Relaxed structures: MoO3 on SiH

In the stack, the two sheets are strained by up to about 3% to share a cell.

The stack (H24Mo22O66Si24), relaxed in r2SCAN+rVV10:
136
Lattice="11.6163 0 0 -3.4611 13.3774 0 0 0 26.3548" pbc="T T F"
H 0.005 0 6.995
H 3.876 0 6.996
H 7.748 0.001 6.994
H 2.044 3.344 6.994
H 5.915 3.344 6.995
H 9.786 3.344 6.992
H 0.209 6.69 6.991
H 4.084 6.688 6.992
H 7.954 6.688 6.994
H -1.623 10.034 6.995
H 2.249 10.035 6.993
H 6.122 10.034 6.994
Si 0.012 0.001 8.487
Si 3.884 0 8.487
Si 7.757 0 8.485
Si 2.051 3.346 8.485
Si 5.923 3.345 8.485
Si 9.795 3.345 8.483
Si 0.218 6.689 8.481
Si 4.091 6.69 8.483
Si 7.962 6.689 8.485
Si -1.615 10.033 8.486
Si 2.257 10.033 8.484
Si 6.129 10.034 8.485
Si 1.956 1.115 9.231
Si 5.829 1.114 9.231
Si 9.7 1.115 9.229
Si 0.122 4.459 9.224
Si 3.995 4.46 9.229
Si 7.867 4.457 9.229
Si -1.709 7.8 9.228
Si 2.163 7.802 9.223
Si 6.035 7.803 9.229
Si 0.33 11.146 9.231
Si 4.202 11.146 9.229
Si 8.074 11.147 9.231
H 1.966 1.115 10.719
H 5.837 1.114 10.719
H 9.708 1.115 10.717
H 0.129 4.46 10.709
H 4.004 4.461 10.717
H 7.875 4.457 10.716
H -1.7 7.801 10.716
H 2.174 7.803 10.707
H 6.045 7.805 10.716
H 0.338 11.146 10.719
H 4.213 11.147 10.716
H 8.083 11.148 10.719
O 11.101 0.599 13.064
O 7.617 1.818 13.063
O 4.13 3.028 13.065
O 0.654 4.247 13.073
O 8.786 5.468 13.065
O 5.297 6.679 13.066
O 1.811 7.898 13.075
O -1.665 9.119 13.065
O 6.466 10.331 13.062
O 2.981 11.547 13.066
O -0.497 12.765 13.063
Mo 11.132 0.7 14.738
Mo 7.649 1.916 14.736
Mo 4.166 3.131 14.738
Mo 0.684 4.349 14.746
Mo 8.817 5.565 14.739
Mo 5.334 6.781 14.74
Mo 1.851 7.999 14.748
Mo -1.632 9.215 14.739
Mo 6.501 10.429 14.736
Mo 3.019 11.647 14.739
Mo -0.464 12.862 14.736
O 3.533 1.159 14.985
O 0.05 2.375 14.986
O 8.185 3.591 14.984
O 4.701 4.807 14.984
O 1.219 6.023 14.989
O 9.352 7.241 14.985
O 5.87 8.457 14.984
O 2.386 9.674 14.988
O -1.097 10.89 14.986
O 7.038 12.104 14.984
O 3.555 13.322 14.985
O 9.317 1.095 15.275
O 5.834 2.311 15.275
O 2.352 3.526 15.28
O -1.133 4.744 15.277
O 7.002 5.961 15.278
O 3.52 7.176 15.278
O 0.035 8.393 15.279
O 8.17 9.608 15.276
O 4.688 10.824 15.275
O 1.204 12.04 15.275
O -2.278 13.257 15.276
O 11.057 0.47 17.149
O 7.574 1.687 17.149
O 4.092 2.902 17.15
O 0.609 4.119 17.149
O 8.742 5.334 17.149
O 5.259 6.552 17.149
O -1.706 8.983 17.15
O 6.426 10.197 17.15
O 2.945 11.416 17.148
O 1.777 7.766 17.15
O -0.538 12.632 17.151
O 5.221 0.397 17.437
O 1.738 1.613 17.437
O 9.873 2.829 17.437
O 6.389 4.045 17.438
O 2.908 5.261 17.438
O -0.576 6.477 17.437
O 7.558 7.692 17.437
O 4.074 8.909 17.437
O 0.592 10.125 17.437
O -2.892 11.341 17.437
O 5.243 12.558 17.437
Mo 9.236 0.848 17.691
Mo 5.753 2.064 17.692
Mo 2.271 3.28 17.692
Mo 10.403 4.496 17.692
Mo 6.921 5.713 17.692
Mo 3.439 6.928 17.693
Mo -0.045 8.145 17.692
Mo 8.088 9.36 17.692
Mo 4.606 10.577 17.692
Mo 1.124 11.793 17.691
Mo -2.359 13.009 17.691
O 9.272 0.955 19.358
O 5.79 2.171 19.359
O 2.307 3.386 19.359
O -1.176 4.602 19.359
O 6.958 5.818 19.359
O 3.476 7.036 19.359
O -0.008 8.251 19.359
O 8.126 9.467 19.358
O 4.642 10.683 19.358
O 1.162 11.899 19.357
O -2.323 13.117 19.358
